Relaxed structures: P63/mmc WSe2(0001) on P-4m2 InGaP2(112) [zincblende (110)]

10 cells of WSe2(0001) on 2 of InGaP2(112), with [1-100] along [1-10]; the film is strained by −1.4% and −2.8% in the plane and +1.4% along its normal. The learned potential PET-MAD placed the film on the substrate, for up to three pairs of terminations. DFT then relaxed up to 6 Å on each side of the interface, with the rest of the substrate held and the rest of the film rigid, and the same atoms of each slab alone.

The interface (22 Ga, 22 In, 44 P, 80 Se and 40 W atoms), relaxed in r2SCAN+rVV10:
208
Lattice="5.6352 0 0 0 16.0437 0 0 0 60.48" pbc="T T F"
P 4.179 1.657 6.736
P 4.179 9.679 6.736
P 3.953 5.893 6.891
P 3.953 13.915 6.891
In 5.257 3.819 7.399
In 5.257 11.841 7.399
Ga 5.234 7.747 7.465
Ga 5.234 15.769 7.465
In 2.818 1.778 8.912
In 2.818 9.8 8.912
Ga 2.808 5.791 8.988
P 1.402 7.706 8.955
Ga 2.808 13.812 8.988
P 1.402 15.728 8.955
P 1.413 3.874 9.133
P 1.413 11.896 9.133
P 4.22 5.732 10.935
P 4.22 13.754 10.935
P 4.183 1.892 11.085
Ga 5.616 3.798 11.056
In 5.619 7.838 11.061
P 4.183 9.914 11.085
Ga 5.616 11.82 11.056
In 5.619 15.859 11.061
Ga 2.818 1.822 13.036
P 1.409 3.742 12.951
In 2.818 5.833 13.036
Ga 2.818 9.844 13.036
P 1.409 11.764 12.951
In 2.818 13.855 13.036
P 1.409 7.925 13.121
P 1.409 15.946 13.121
P 4.226 1.762 14.956
In 0 3.854 15.041
Ga 0 7.865 15.041
P 4.226 9.784 14.956
In 0 11.876 15.041
Ga 0 15.887 15.041
P 4.226 5.945 15.126
P 4.226 13.967 15.126
In 2.818 1.875 17.046
Ga 2.818 5.886 17.046
P 1.409 7.805 16.961
In 2.818 9.896 17.046
Ga 2.818 13.907 17.046
P 1.409 15.827 16.961
P 1.409 3.966 17.131
P 1.409 11.988 17.131
P 4.226 5.826 18.967
P 4.226 13.848 18.967
P 4.226 1.987 19.137
Ga 0 3.906 19.052
In 0 7.917 19.052
P 4.226 10.009 19.137
Ga 0 11.928 19.052
In 0 15.939 19.052
P 1.409 3.846 20.972
P 1.409 11.868 20.972
P 1.409 0.007 21.142
Ga 2.818 1.927 21.057
In 2.818 5.938 21.057
P 1.409 8.029 21.142
Ga 2.818 9.949 21.057
In 2.818 13.96 21.057
P 4.19 1.849 23
In 5.619 3.929 23.038
Ga 5.63 7.973 23.041
P 4.194 9.873 22.997
In 5.619 11.956 23.039
Ga 5.63 15.994 23.05
P 4.236 6.044 23.141
P 4.23 14.067 23.145
P 1.426 7.887 24.962
P 1.404 15.906 24.99
P 1.436 4.064 25.12
Ga 2.836 5.984 25.08
P 1.433 12.085 25.123
Ga 2.829 14.011 25.085
In 2.828 1.948 25.166
In 2.836 9.981 25.163
Ga 5.262 4.031 26.58
Ga 5.265 12.029 26.59
In 5.292 7.936 26.728
In 5.273 15.959 26.78
P 3.961 5.866 27.166
P 3.961 13.859 27.159
P 4.196 2.114 27.308
P 4.199 10.106 27.314
Se 2.844 7.906 30.348
Se 2.824 1.474 30.379
Se 0.035 3.091 30.366
Se 2.837 4.68 30.36
Se 0.039 6.298 30.357
Se 0.043 9.507 30.369
Se 2.834 11.124 30.366
Se 0.029 12.715 30.361
Se 2.822 14.327 30.385
Se 0.026 15.923 30.367
W 4.713 4.695 32.045
W 1.909 6.298 32.048
W 4.718 7.902 32.043
W 4.712 11.111 32.048
W 4.706 1.487 32.051
W 1.901 3.087 32.067
W 1.911 9.508 32.056
W 1.895 12.716 32.069
W 4.705 14.317 32.054
W 1.892 15.925 32.079
Se 0.018 3.093 33.743
Se 2.848 4.698 33.746
Se 0.03 6.299 33.733
Se 2.852 7.9 33.741
Se 0.028 9.504 33.737
Se 0.015 12.712 33.746
Se 0.009 15.925 33.747
Se 2.843 1.488 33.761
Se 2.847 11.109 33.752
Se 2.841 14.318 33.761
Se 4.721 1.484 37.016
Se 1.904 3.088 37.016
Se 4.721 4.693 37.016
Se 1.904 6.297 37.016
Se 4.721 7.902 37.016
Se 1.904 9.506 37.016
Se 4.721 11.11 37.016
Se 1.904 12.715 37.016
Se 4.721 14.319 37.016
Se 1.904 15.923 37.016
W 2.846 1.485 38.706
W 0.029 3.089 38.706
W 2.846 4.693 38.706
W 0.029 6.298 38.706
W 2.846 7.902 38.706
W 0.029 9.507 38.706
W 2.846 11.111 38.706
W 0.029 12.715 38.706
W 2.846 14.32 38.706
W 0.029 15.924 38.706
Se 4.721 1.485 40.396
Se 1.904 3.089 40.396
Se 4.721 4.694 40.396
Se 1.904 6.298 40.396
Se 4.721 7.902 40.396
Se 1.904 9.507 40.396
Se 4.721 11.111 40.396
Se 1.904 12.716 40.396
Se 4.721 14.32 40.396
Se 1.904 15.924 40.396
Se 2.848 1.488 43.651
Se 0.03 3.093 43.651
Se 2.848 4.697 43.651
Se 0.03 6.301 43.651
Se 2.848 7.906 43.651
Se 0.03 9.51 43.651
Se 2.848 11.114 43.651
Se 0.03 12.719 43.651
Se 2.848 14.323 43.651
Se 0.03 15.928 43.651
W 4.723 1.488 45.341
W 1.905 3.092 45.341
W 4.723 4.697 45.341
W 1.905 6.301 45.341
W 4.723 7.905 45.341
W 1.905 9.51 45.341
W 4.723 11.114 45.341
W 1.905 12.719 45.341
W 4.723 14.323 45.341
W 1.905 15.927 45.341
Se 2.849 1.488 47.031
Se 0.031 3.092 47.031
Se 2.849 4.697 47.031
Se 0.031 6.301 47.031
Se 2.849 7.905 47.031
Se 0.031 9.51 47.031
Se 2.849 11.114 47.031
Se 0.031 12.719 47.031
Se 2.849 14.323 47.031
Se 0.031 15.927 47.031
Se 4.736 1.478 50.351
Se 1.918 3.083 50.351
Se 4.736 4.687 50.351
Se 1.918 6.291 50.351
Se 4.736 7.896 50.351
Se 1.918 9.5 50.351
Se 4.736 11.104 50.351
Se 1.918 12.709 50.351
Se 4.736 14.313 50.351
Se 1.918 15.918 50.351
W 2.862 1.48 52.037
W 0.044 3.084 52.037
W 2.862 4.688 52.037
W 0.044 6.293 52.037
W 2.862 7.897 52.037
W 0.044 9.501 52.037
W 2.862 11.106 52.037
W 0.044 12.71 52.037
W 2.862 14.315 52.037
W 0.044 15.919 52.037
Se 4.739 1.48 53.728
Se 1.922 3.084 53.728
Se 4.739 4.688 53.728
Se 1.922 6.293 53.728
Se 4.739 7.897 53.728
Se 1.922 9.502 53.728
Se 4.739 11.106 53.728
Se 1.922 12.71 53.728
Se 4.739 14.315 53.728
Se 1.922 15.919 53.728

The strained slab of P63/mmc WSe2(0001) alone (80 Se and 40 W atoms), relaxed in r2SCAN+rVV10:
120
Lattice="5.6352 0 0 0 16.0437 0 0 0 38.4" pbc="T T F"
Se 2.855 1.477 7.509
Se 0.038 3.081 7.509
Se 2.855 4.686 7.509
Se 0.038 6.29 7.509
Se 2.855 7.894 7.509
Se 0.038 9.499 7.509
Se 2.856 11.103 7.509
Se 0.037 12.708 7.509
Se 2.855 14.312 7.509
Se 0.038 15.916 7.509
W 4.729 1.477 9.199
W 1.911 3.081 9.199
W 4.729 4.686 9.199
W 1.911 6.29 9.199
W 4.729 7.894 9.199
W 1.911 9.499 9.199
W 4.729 11.103 9.199
W 1.911 12.707 9.199
W 4.729 14.312 9.199
W 1.911 15.916 9.199
Se 2.855 1.477 10.89
Se 0.038 3.081 10.891
Se 2.855 4.686 10.89
Se 0.038 6.29 10.891
Se 2.855 7.894 10.89
Se 0.038 9.499 10.89
Se 2.855 11.103 10.89
Se 0.038 12.707 10.891
Se 2.855 14.312 10.89
Se 0.038 15.916 10.89
Se 4.722 1.477 14.193
Se 1.904 3.081 14.193
Se 4.722 4.686 14.193
Se 1.904 6.29 14.193
Se 4.722 7.894 14.193
Se 1.904 9.499 14.193
Se 4.722 11.103 14.193
Se 1.904 12.708 14.193
Se 4.722 14.312 14.193
Se 1.904 15.916 14.193
W 2.847 1.478 15.883
W 0.03 3.082 15.883
W 2.847 4.686 15.883
W 0.03 6.291 15.883
W 2.847 7.895 15.883
W 0.03 9.499 15.883
W 2.847 11.104 15.883
W 0.03 12.708 15.883
W 2.847 14.313 15.883
W 0.03 15.917 15.883
Se 4.722 1.478 17.573
Se 1.904 3.082 17.573
Se 4.722 4.687 17.573
Se 1.904 6.291 17.573
Se 4.722 7.895 17.573
Se 1.904 9.5 17.573
Se 4.722 11.104 17.573
Se 1.904 12.709 17.573
Se 4.722 14.313 17.573
Se 1.904 15.917 17.573
Se 2.849 1.481 20.827
Se 0.031 3.086 20.827
Se 2.849 4.69 20.827
Se 0.031 6.294 20.827
Se 2.849 7.899 20.827
Se 0.031 9.503 20.827
Se 2.849 11.107 20.827
Se 0.031 12.712 20.827
Se 2.849 14.316 20.827
Se 0.031 15.921 20.827
W 4.723 1.481 22.517
W 1.906 3.085 22.517
W 4.723 4.689 22.517
W 1.906 6.294 22.517
W 4.723 7.898 22.517
W 1.906 9.503 22.517
W 4.723 11.107 22.517
W 1.906 12.711 22.517
W 4.723 14.316 22.517
W 1.906 15.92 22.517
Se 2.849 1.481 24.207
Se 0.032 3.085 24.207
Se 2.849 4.689 24.207
Se 0.032 6.294 24.207
Se 2.849 7.898 24.207
Se 0.032 9.503 24.207
Se 2.849 11.107 24.207
Se 0.032 12.711 24.207
Se 2.849 14.316 24.207
Se 0.032 15.92 24.207
Se 4.737 1.471 27.527
Se 1.919 3.075 27.527
Se 4.737 4.68 27.527
Se 1.919 6.284 27.527
Se 4.737 7.888 27.527
Se 1.919 9.493 27.527
Se 4.737 11.097 27.527
Se 1.919 12.702 27.527
Se 4.737 14.306 27.527
Se 1.919 15.91 27.527
W 2.863 1.472 29.214
W 0.045 3.077 29.214
W 2.863 4.681 29.214
W 0.045 6.286 29.214
W 2.863 7.89 29.214
W 0.045 9.494 29.214
W 2.863 11.099 29.214
W 0.045 12.703 29.214
W 2.863 14.307 29.214
W 0.045 15.912 29.214
Se 4.74 1.472 30.904
Se 1.922 3.077 30.904
Se 4.74 4.681 30.904
Se 1.922 6.286 30.904
Se 4.74 7.89 30.904
Se 1.922 9.494 30.904
Se 4.74 11.099 30.904
Se 1.922 12.703 30.904
Se 4.74 14.307 30.904
Se 1.922 15.912 30.904
